Relaxed structures from a DFT study of Nb on Co's site at the basal ⟨a⟩ edge dislocation in Co (P63/mmc)

They can include metastable forms and reference structures, such as a clean host or a free molecule. Learned potentials proposed many of the starting structures, and made any amorphous part.

The defect in the dipole's cell (Co743Nb, net moment 1229.9 μB), relaxed in RPBE with the first 502 atoms held:
744
Lattice="39.1538 0 0 0.0682 24.4975 2.1788 0 0 8.7151" pbc="T T T"
Co 9.427 5.296 0.511
Co 12.111 5.293 0.528
Co 6.728 5.303 0.561
Co 14.832 5.261 0.603
Co 19.924 0.987 0.742
Co 17.309 1.12 0.718
Co 14.694 1.227 0.691
Co 6.795 1.272 0.68
Co 9.428 1.291 0.673
Co 12.07 1.279 0.676
Co 25.227 4.828 0.71
Co 22.678 4.904 0.705
Co 20.113 5.01 0.694
Co 17.511 5.135 0.667
Co 25.126 0.775 0.777
Co 22.529 0.862 0.76
Co 5.88 9.446 0.857
Co 10.704 9.447 0.927
Co 8.297 9.457 0.914
Co 13.114 9.45 0.887
Co 8.098 3.301 1.234
Co 10.758 3.294 1.22
Co 16.056 3.208 1.316
Co 13.414 3.287 1.257
Co 24.245 15.09 1.342
Co 23.881 2.838 1.432
Co 21.295 2.939 1.408
Co 18.688 3.068 1.37
Co 24.046 6.899 1.417
Co 21.556 6.989 1.432
Co 24.162 10.996 1.392
Co 21.711 11.099 1.433
Co 21.816 15.221 1.413
Co 19.091 7.109 1.463
Co 16.668 7.256 1.538
Co 19.27 11.233 1.478
Co 16.831 11.371 1.524
Co 19.377 15.364 1.459
Co 2.073 15.455 1.482
Co 4.541 15.55 1.504
Co 16.923 15.485 1.489
Co 7.018 15.61 1.521
Co 9.498 15.634 1.53
Co 11.977 15.621 1.527
Co 14.454 15.571 1.511
Co 7.053 11.51 1.598
Co 9.497 11.519 1.625
Co 11.937 11.513 1.614
Co 14.385 11.471 1.573
Co 7.105 7.394 1.748
Co 14.284 7.38 1.679
Co 9.499 7.357 1.81
Co 11.901 7.366 1.789
Co 29.078 17.145 2.542
Co 26.68 17.123 2.584
Co 31.478 17.118 2.581
Co 8.084 5.301 2.708
Co 10.768 5.293 2.689
Co 13.466 5.29 2.739
Co 26.629 12.991 2.748
Co 24.3 17.139 2.715
Co 33.857 17.119 2.71
Co 16.184 5.202 2.819
Co 24.104 8.946 2.848
Co 24.179 13.047 2.793
Co 21.736 13.16 2.842
Co 21.909 17.282 2.842
Co 36.248 17.255 2.838
Co 23.828 0.813 2.948
Co 21.228 0.921 2.93
Co 18.617 1.054 2.909
Co 5.487 1.244 2.867
Co 16.001 1.18 2.883
Co 8.109 1.286 2.854
Co 10.75 1.288 2.852
Co 13.384 1.26 2.861
Co 23.953 4.862 2.887
Co 21.398 4.954 2.88
Co 18.818 5.07 2.862
Co 21.639 9.041 2.872
Co 19.189 9.169 2.905
Co 19.297 13.301 2.887
Co 16.854 13.429 2.932
Co 19.474 17.422 2.902
Co 38.682 17.392 2.898
Co 2 17.507 2.923
Co 17 17.535 2.927
Co 4.494 17.596 2.936
Co 14.507 17.618 2.94
Co 6.996 17.656 2.944
Co 9.501 17.681 2.947
Co 12.005 17.668 2.946
Co 1.774 21.559 2.94
Co 17.234 21.588 2.938
Co 4.356 21.657 2.92
Co 6.929 21.723 2.91
Co 12.077 21.736 2.91
Co 14.652 21.68 2.919
Co 9.502 21.751 2.907
Co 26.424 0.747 2.964
Co 16.754 9.315 2.956
Co 14.325 9.43 3.032
Co 4.591 13.5 2.958
Co 14.402 13.522 2.971
Co 7.047 13.562 2.987
Co 9.499 13.581 2.998
Co 11.949 13.57 2.994
Co 22.46 21.324 3.022
Co 35.703 21.3 3.024
Co 38.328 21.434 2.974
Co 19.834 21.465 2.972
Co 9.501 9.449 3.107
Co 7.091 9.462 3.068
Co 11.908 9.45 3.091
Co 25.101 21.222 3.082
Co 27.752 21.205 3.129
Co 30.413 21.201 3.13
Co 33.064 21.208 3.083
Co 6.774 3.299 3.437
Co 9.428 3.297 3.399
Co 12.088 3.293 3.412
Co 27.871 15.05 3.433
Co 17.375 3.14 3.523
Co 14.736 3.26 3.465
Co 25.459 15.054 3.483
Co 25.169 2.801 3.617
Co 22.59 2.884 3.6
Co 19.995 3.001 3.57
Co 22.799 6.94 3.602
Co 20.319 7.046 3.622
Co 22.936 11.042 3.591
Co 25.389 10.961 3.555
Co 20.49 11.164 3.634
Co 23.031 15.149 3.56
Co 20.598 15.294 3.617
Co 3.142 19.59 3.646
Co 15.861 19.616 3.647
Co 5.689 19.667 3.643
Co 8.231 19.712 3.642
Co 10.772 19.718 3.642
Co 13.314 19.685 3.644
Co 21.213 23.411 3.63
Co 18.601 23.545 3.607
Co 3.012 23.633 3.595
Co 5.606 23.722 3.579
Co 13.402 23.739 3.573
Co 15.998 23.662 3.589
Co 8.2 23.768 3.565
Co 10.802 23.773 3.561
Co 17.873 7.18 3.671
Co 18.051 11.304 3.68
Co 15.61 11.429 3.727
Co 18.152 15.428 3.654
Co 3.305 15.506 3.672
Co 15.69 15.533 3.68
Co 5.779 15.585 3.692
Co 8.258 15.627 3.706
Co 10.738 15.632 3.709
Co 13.216 15.601 3.699
Co 34.491 19.244 3.732
Co 23.664 19.266 3.73
Co 21.01 19.397 3.677
Co 37.147 19.369 3.677
Co 0.583 19.487 3.654
Co 18.421 19.517 3.656
Co 26.449 23.228 3.676
Co 29.087 23.209 3.681
Co 23.829 23.294 3.657
Co 15.473 7.331 3.782
Co 5.828 11.487 3.755
Co 8.277 11.519 3.794
Co 10.717 11.517 3.803
Co 13.16 11.499 3.775
Co 26.388 19.205 3.81
Co 29.078 19.205 3.846
Co 31.767 19.197 3.812
Co 13.095 7.382 3.925
Co 8.299 7.373 3.97
Co 10.701 7.354 3.988
Co 27.876 17.14 4.731
Co 30.28 17.137 4.73
Co 25.489 17.111 4.819
Co 32.668 17.101 4.815
Co 6.728 5.302 4.919
Co 9.427 5.296 4.868
Co 12.111 5.294 4.886
Co 25.404 13.011 4.948
Co 14.694 1.227 5.049
Co 6.795 1.272 5.037
Co 9.428 1.291 5.031
Co 12.07 1.279 5.034
Co 17.511 5.135 5.024
Co 14.831 5.261 4.96
Co 25.342 8.911 5.017
Co 22.87 8.989 5.038
Co 22.956 13.097 4.997
Co 20.517 13.23 5.044
Co 23.109 17.205 4.966
Co 35.048 17.182 4.961
Co 25.126 0.775 5.135
Co 22.529 0.862 5.118
Co 19.924 0.987 5.099
Co 17.309 1.12 5.075
Co 25.227 4.828 5.067
Co 22.678 4.904 5.063
Co 20.113 5.01 5.052
Co 20.412 9.102 5.065
Co 17.97 9.241 5.106
Co 18.077 13.368 5.088
Co 15.628 13.481 5.131
Co 37.459 17.326 5.054
Co 20.697 17.355 5.057
Co 0.76 17.452 5.092
Co 18.241 17.482 5.096
Co 3.245 17.555 5.109
Co 5.744 17.63 5.119
Co 13.257 17.647 5.123
Co 15.755 17.58 5.113
Co 8.248 17.673 5.125
Co 10.753 17.679 5.126
Co 0.477 21.499 5.134
Co 18.531 21.53 5.132
Co 3.067 21.612 5.108
Co 15.941 21.639 5.106
Co 5.642 21.695 5.093
Co 8.215 21.742 5.087
Co 10.789 21.749 5.087
Co 13.364 21.713 5.092
Co 5.88 9.446 5.214
Co 15.539 9.382 5.171
Co 13.114 9.45 5.245
Co 5.819 13.536 5.153
Co 8.274 13.576 5.174
Co 10.724 13.579 5.176
Co 13.175 13.552 5.164
Co 34.384 21.243 5.232
Co 23.78 21.263 5.231
Co 21.144 21.395 5.174
Co 37.018 21.367 5.176
Co 10.704 9.447 5.285
Co 8.297 9.457 5.272
Co 26.425 21.207 5.288
Co 29.083 21.204 5.315
Co 31.741 21.198 5.289
Co 8.099 3.301 5.591
Co 10.759 3.294 5.577
Co 13.414 3.287 5.615
Co 26.667 15.046 5.632
Co 29.075 15.052 5.604
Co 18.688 3.068 5.727
Co 16.056 3.208 5.674
Co 24.162 10.996 5.749
Co 24.245 15.089 5.7
Co 6.902 23.75 5.75
Co 9.5 23.775 5.739
Co 12.103 23.761 5.744
Co 23.881 2.838 5.789
Co 21.295 2.939 5.766
Co 24.046 6.899 5.774
Co 21.556 6.989 5.789
Co 19.091 7.109 5.82
Co 21.711 11.099 5.791
Co 19.27 11.233 5.835
Co 21.816 15.221 5.771
Co 19.377 15.364 5.816
Co 2.073 15.455 5.839
Co 16.923 15.485 5.847
Co 38.447 19.429 5.842
Co 1.865 19.542 5.828
Co 19.71 19.459 5.843
Co 4.416 19.633 5.823
Co 17.138 19.57 5.829
Co 6.96 19.694 5.821
Co 9.501 19.72 5.82
Co 12.043 19.706 5.822
Co 14.587 19.655 5.824
Co 22.522 23.348 5.822
Co 25.137 23.254 5.847
Co 19.906 23.478 5.797
Co 17.298 23.608 5.777
Co 4.309 23.683 5.766
Co 14.7 23.706 5.76
Co 16.668 7.256 5.895
Co 16.831 11.371 5.882
Co 14.385 11.471 5.93
Co 4.541 15.55 5.861
Co 7.018 15.61 5.879
Co 9.498 15.634 5.888
Co 11.977 15.621 5.884
Co 14.454 15.571 5.869
Co 22.325 19.331 5.877
Co 35.831 19.305 5.878
Co 27.766 23.214 5.859
Co 14.284 7.38 6.036
Co 7.053 11.51 5.956
Co 9.497 11.519 5.982
Co 11.937 11.513 5.972
Co 25.026 19.218 5.951
Co 27.737 19.205 6.015
Co 30.42 19.202 6.016
Co 33.129 19.204 5.953
Co 7.105 7.393 6.106
Co 11.901 7.366 6.147
Co 9.498 7.357 6.167
Co 26.68 17.123 6.941
Co 29.078 17.146 6.9
Co 31.477 17.117 6.939
Co 10.768 5.293 7.047
Co 8.084 5.301 7.065
Co 13.467 5.29 7.097
Co 26.629 12.991 7.106
Co 24.3 17.137 7.073
Co 33.857 17.12 7.067
Co 5.487 1.244 7.225
Co 16.001 1.18 7.24
Co 8.109 1.286 7.211
Co 10.75 1.288 7.21
Co 13.385 1.26 7.218
Co 23.953 4.862 7.244
Co 21.398 4.954 7.237
Co 18.818 5.07 7.22
Co 16.184 5.202 7.176
Co 24.104 8.946 7.205
Co 21.639 9.041 7.229
Co 24.179 13.047 7.151
Co 21.736 13.16 7.199
Co 19.297 13.3 7.245
Co 21.909 17.282 7.2
Co 36.248 17.255 7.195
Co 26.424 0.747 7.322
Co 23.828 0.813 7.305
Co 21.228 0.921 7.288
Co 18.617 1.054 7.266
Co 19.189 9.169 7.262
Co 16.754 9.314 7.314
Co 16.854 13.429 7.289
Co 4.591 13.5 7.315
Co 14.402 13.522 7.328
Co 7.047 13.562 7.345
Co 19.474 17.422 7.259
Co 38.682 17.392 7.256
Co 2 17.507 7.28
Co 17.001 17.535 7.285
Co 4.494 17.596 7.293
Co 14.507 17.618 7.297
Co 6.996 17.656 7.302
Co 9.501 17.681 7.305
Co 12.005 17.668 7.304
Co 38.328 21.434 7.332
Co 19.834 21.465 7.33
Co 1.774 21.558 7.298
Co 17.234 21.588 7.296
Co 4.356 21.658 7.278
Co 6.929 21.723 7.268
Co 12.077 21.736 7.267
Co 14.652 21.68 7.276
Co 9.502 21.751 7.265
Co 14.325 9.43 7.389
Co 7.091 9.461 7.426
Co 11.908 9.45 7.449
Co 9.499 13.581 7.356
Co 11.949 13.57 7.351
Co 25.101 21.222 7.439
Co 33.064 21.208 7.441
Co 22.461 21.324 7.38
Co 35.703 21.3 7.382
Co 9.501 9.449 7.464
Co 27.753 21.205 7.486
Co 30.413 21.201 7.487
Co 6.773 3.299 7.794
Co 9.428 3.296 7.756
Co 12.088 3.293 7.769
Co 14.736 3.26 7.823
Co 25.459 15.055 7.841
Co 27.871 15.051 7.79
Co 19.995 3.001 7.927
Co 17.375 3.14 7.881
Co 22.936 11.042 7.948
Co 25.389 10.961 7.912
Co 23.031 15.149 7.917
Co 5.605 23.722 7.937
Co 13.402 23.739 7.93
Co 15.998 23.662 7.947
Co 8.2 23.768 7.922
Co 10.802 23.773 7.919
Co 25.169 2.801 7.975
Co 22.59 2.884 7.958
Co 22.799 6.94 7.959
Co 20.319 7.046 7.98
Co 17.873 7.18 8.028
Co 20.49 11.164 7.992
Co 18.051 11.304 8.037
Co 20.598 15.294 7.975
Co 18.152 15.428 8.011
Co 3.305 15.506 8.03
Co 15.69 15.532 8.037
Co 5.779 15.585 8.049
Co 21.01 19.397 8.035
Co 37.147 19.368 8.035
Co 0.583 19.487 8.012
Co 18.421 19.517 8.013
Co 3.142 19.59 8.003
Co 15.861 19.616 8.005
Co 5.689 19.667 8
Co 8.231 19.712 7.999
Co 10.772 19.718 8
Co 13.314 19.685 8.001
Co 26.449 23.228 8.033
Co 29.087 23.209 8.039
Co 23.829 23.294 8.014
Co 21.214 23.411 7.987
Co 18.601 23.545 7.965
Co 3.012 23.633 7.953
Co 15.473 7.33 8.139
Co 15.61 11.429 8.085
Co 5.828 11.487 8.112
Co 13.16 11.5 8.132
Co 8.258 15.627 8.063
Co 10.738 15.632 8.067
Co 13.216 15.601 8.056
Co 34.491 19.245 8.09
Co 23.664 19.265 8.088
Co 8.276 11.519 8.152
Co 10.717 11.517 8.16
Co 26.389 19.205 8.168
Co 29.079 19.205 8.204
Co 31.768 19.196 8.169
Co 8.298 7.372 8.327
Co 10.701 7.354 8.346
Co 13.095 7.382 8.282
Co 27.876 17.14 9.089
Co 30.281 17.137 9.088
Co 25.489 17.112 9.176
Co 32.668 17.101 9.172
Co 25.404 13.012 9.306
Co 23.109 17.205 9.323
Co 35.048 17.182 9.318
Co 25.342 8.911 9.374
Co 22.87 8.989 9.395
Co 20.412 9.102 9.423
Co 22.956 13.097 9.354
Co 20.517 13.23 9.401
Co 18.077 13.368 9.446
Co 37.459 17.326 9.411
Co 20.697 17.355 9.415
Co 0.76 17.452 9.449
Co 5.642 21.695 9.45
Co 8.215 21.742 9.444
Co 10.789 21.749 9.444
Co 13.364 21.713 9.449
Co 17.97 9.241 9.464
Co 15.539 9.382 9.529
Co 5.819 13.536 9.511
Co 15.628 13.481 9.489
Co 8.274 13.576 9.531
Co 10.724 13.579 9.534
Co 13.175 13.551 9.521
Co 18.241 17.482 9.453
Co 3.245 17.555 9.466
Co 5.744 17.63 9.477
Co 13.257 17.647 9.48
Co 15.755 17.58 9.471
Co 8.248 17.673 9.482
Co 10.753 17.679 9.484
Co 21.144 21.395 9.532
Co 37.018 21.367 9.533
Co 0.477 21.499 9.492
Co 18.531 21.53 9.49
Co 3.066 21.612 9.465
Co 15.941 21.639 9.463
Co 26.425 21.207 9.645
Co 31.741 21.198 9.647
Co 34.384 21.243 9.589
Co 23.78 21.263 9.588
Co 29.083 21.204 9.672
Co 26.667 15.047 9.99
Co 29.075 15.052 9.961
Co 17.298 23.608 10.134
Co 4.309 23.683 10.124
Co 6.902 23.75 10.108
Co 14.7 23.706 10.117
Co 9.5 23.776 10.097
Co 12.103 23.761 10.102
Co 22.325 19.33 10.234
Co 35.831 19.305 10.236
Co 38.447 19.429 10.2
Co 1.865 19.542 10.185
Co 19.71 19.459 10.2
Co 4.416 19.632 10.18
Co 17.138 19.57 10.187
Co 6.96 19.694 10.178
Co 9.501 19.72 10.178
Co 12.043 19.706 10.179
Co 14.587 19.655 10.181
Co 27.766 23.214 10.216
Co 22.522 23.348 10.18
Co 25.137 23.254 10.204
Co 19.906 23.478 10.154
Co 25.026 19.219 10.308
Co 33.129 19.204 10.31
Co 27.738 19.205 10.373
Co 30.42 19.201 10.373
Co 4.013 5.225 0.643
Co 38.118 0.948 0.75
Co 1.569 1.085 0.726
Co 4.182 1.201 0.701
Co 27.767 4.785 0.711
Co 30.308 4.779 0.712
Co 32.867 4.832 0.707
Co 37.934 4.996 0.702
Co 1.38 5.098 0.687
Co 27.723 0.73 0.792
Co 30.326 0.726 0.793
Co 32.92 0.753 0.783
Co 35.515 0.839 0.768
Co 35.398 4.83 0.766
Co 2.818 3.165 1.347
Co 5.453 3.277 1.288
Co 29.028 2.747 1.448
Co 26.455 2.772 1.444
Co 31.601 2.768 1.447
Co 34.165 2.806 1.448
Co 36.768 2.897 1.431
Co 0.199 3.035 1.393
Co 26.542 6.841 1.409
Co 29.039 6.818 1.407
Co 31.536 6.833 1.412
Co 39.053 7.076 1.447
Co 26.614 10.937 1.364
Co 29.063 10.919 1.356
Co 31.514 10.925 1.363
Co 33.962 10.998 1.396
Co 36.435 11.09 1.433
Co 36.335 15.196 1.409
Co 34.027 6.885 1.482
Co 36.586 6.969 1.489
Co 2.338 7.208 1.495
Co 38.876 11.196 1.465
Co 2.162 11.333 1.507
Co 38.775 15.335 1.453
Co 4.732 7.352 1.604
Co 4.603 11.449 1.552
Co 29.07 12.982 2.728
Co 31.511 12.985 2.745
Co 2.689 5.162 2.847
Co 5.367 5.279 2.782
Co 26.578 8.887 2.829
Co 29.056 8.866 2.822
Co 31.536 8.883 2.826
Co 33.963 13.035 2.796
Co 36.407 13.139 2.842
Co 36.814 0.891 2.941
Co 0.267 1.018 2.915
Co 2.877 1.146 2.892
Co 26.496 4.801 2.889
Co 29.035 4.778 2.89
Co 31.577 4.792 2.888
Co 34.118 4.843 2.915
Co 36.677 4.927 2.912
Co 0.087 5.038 2.873
Co 34.014 8.939 2.868
Co 36.493 9.025 2.888
Co 38.948 9.137 2.889
Co 2.237 9.27 2.931
Co 38.849 13.268 2.878
Co 2.139 13.397 2.918
Co 29.023 0.722 2.973
Co 31.623 0.737 2.966
Co 34.22 0.792 2.957
Co 4.667 9.403 2.995
Co 30.277 15.048 3.431
Co 4.135 3.23 3.497
Co 27.839 10.924 3.537
Co 30.288 10.922 3.536
Co 32.689 15.045 3.48
Co 30.314 2.749 3.627
Co 27.741 2.755 3.625
Co 32.884 2.781 3.625
Co 35.465 2.865 3.613
Co 38.057 2.963 3.59
Co 1.506 3.097 3.551
Co 27.79 6.824 3.586
Co 30.288 6.821 3.586
Co 25.292 6.865 3.591
Co 32.782 6.855 3.6
Co 35.309 6.922 3.613
Co 37.822 7.02 3.618
Co 1.123 7.139 3.643
Co 32.739 10.957 3.554
Co 35.2 11.023 3.587
Co 37.655 11.142 3.626
Co 35.12 15.131 3.555
Co 37.554 15.266 3.612
Co 0.845 15.396 3.647
Co 36.955 23.38 3.637
Co 0.413 23.508 3.614
Co 3.54 7.281 3.717
Co 0.942 11.267 3.664
Co 3.381 11.396 3.707
Co 31.724 23.215 3.678
Co 34.343 23.273 3.663
Co 5.92 7.396 3.859
Co 27.849 12.984 4.912
Co 30.288 12.981 4.91
Co 32.733 13.006 4.947
Co 1.385 5.098 5.043
Co 4.016 5.225 4.999
Co 27.816 8.873 5.002
Co 30.292 8.871 5.001
Co 32.765 8.909 5.016
Co 35.186 13.085 4.995
Co 37.63 13.206 5.039
Co 27.722 0.729 5.149
Co 30.323 0.724 5.149
Co 32.918 0.754 5.14
Co 35.516 0.832 5.126
Co 38.121 0.95 5.107
Co 1.572 1.083 5.082
Co 4.183 1.201 5.058
Co 27.764 4.784 5.068
Co 30.302 4.778 5.068
Co 32.835 4.81 5.07
Co 35.395 4.898 5.102
Co 37.968 4.979 5.062
Co 35.254 8.959 5.063
Co 37.73 9.082 5.057
Co 1.021 9.203 5.088
Co 3.454 9.341 5.138
Co 0.917 13.335 5.077
Co 3.365 13.453 5.117
Co 5.454 3.277 5.646
Co 31.481 15.043 5.63
Co 2.819 3.164 5.704
Co 34.015 6.885 5.731
Co 36.598 6.97 5.742
Co 26.614 10.938 5.722
Co 29.063 10.921 5.713
Co 31.513 10.935 5.723
Co 33.971 10.999 5.738
Co 33.903 15.075 5.696
Co 29.027 2.745 5.805
Co 26.455 2.772 5.801
Co 31.601 2.759 5.807
Co 34.176 2.802 5.787
Co 36.758 2.896 5.77
Co 0.201 3.028 5.753
Co 26.541 6.84 5.767
Co 29.036 6.818 5.763
Co 31.529 6.833 5.767
Co 39.059 7.077 5.805
Co 2.34 7.208 5.849
Co 36.427 11.092 5.777
Co 38.875 11.203 5.825
Co 36.335 15.197 5.766
Co 38.775 15.335 5.81
Co 35.649 23.319 5.828
Co 38.262 23.444 5.803
Co 1.714 23.573 5.783
Co 2.162 11.334 5.864
Co 4.604 11.449 5.909
Co 30.407 23.208 5.859
Co 33.035 23.237 5.85
Co 4.733 7.352 5.962
Co 5.366 5.28 7.14
Co 29.069 12.983 7.086
Co 31.509 12.989 7.103
Co 33.961 13.034 7.15
Co 2.878 1.145 7.249
Co 26.494 4.801 7.247
Co 29.03 4.776 7.248
Co 34.078 4.785 7.233
Co 36.719 4.877 7.231
Co 0.101 5.036 7.236
Co 2.693 5.16 7.205
Co 26.577 8.888 7.187
Co 29.05 8.867 7.179
Co 31.522 8.886 7.188
Co 33.981 8.991 7.187
Co 36.52 9.078 7.212
Co 36.408 13.137 7.196
Co 38.85 13.271 7.237
Co 29.022 0.721 7.33
Co 31.621 0.732 7.323
Co 34.217 0.793 7.311
Co 36.816 0.893 7.295
Co 0.269 1.014 7.272
Co 31.561 4.787 7.25
Co 38.961 9.141 7.253
Co 2.243 9.272 7.289
Co 2.14 13.398 7.276
Co 4.669 9.405 7.354
Co 30.277 15.049 7.79
Co 32.69 15.045 7.838
Co 1.51 3.094 7.909
Co 4.136 3.229 7.855
Co 27.784 6.824 7.944
Co 30.274 6.82 7.943
Co 25.291 6.865 7.949
Co 32.732 6.853 7.946
Co 27.838 10.925 7.895
Co 30.284 10.925 7.894
Co 32.733 10.967 7.917
Co 35.198 11.02 7.947
Co 35.12 15.129 7.913
Co 30.311 2.746 7.985
Co 27.74 2.754 7.983
Co 32.877 2.77 7.99
Co 35.465 2.868 7.971
Co 38.065 2.953 7.955
Nb 35.303 6.915 7.965
Co 37.868 7.02 7.97
Co 1.138 7.14 8
Co 37.658 11.149 7.989
Co 0.945 11.269 8.022
Co 37.553 15.266 7.969
Co 0.846 15.397 8.005
Co 31.723 23.214 8.036
Co 34.342 23.272 8.02
Co 36.957 23.38 7.994
Co 0.413 23.507 7.971
Co 3.546 7.28 8.076
Co 3.383 11.397 8.065
Co 5.922 7.397 8.218
Co 27.85 12.984 9.27
Co 30.29 12.98 9.27
Co 32.736 13.007 9.305
Co 27.818 8.872 9.361
Co 30.298 8.87 9.36
Co 32.794 8.886 9.368
Co 35.254 9.031 9.441
Co 37.706 9.057 9.41
Co 1.015 9.202 9.446
Co 35.187 13.079 9.354
Co 37.629 13.207 9.397
Co 0.916 13.333 9.436
Co 3.452 9.34 9.496
Co 3.364 13.453 9.475
Co 31.481 15.042 9.987
Co 33.904 15.074 10.053
Co 1.714 23.573 10.141
Co 30.407 23.207 10.218
Co 33.035 23.237 10.208
Co 35.649 23.322 10.186
Co 38.262 23.444 10.161
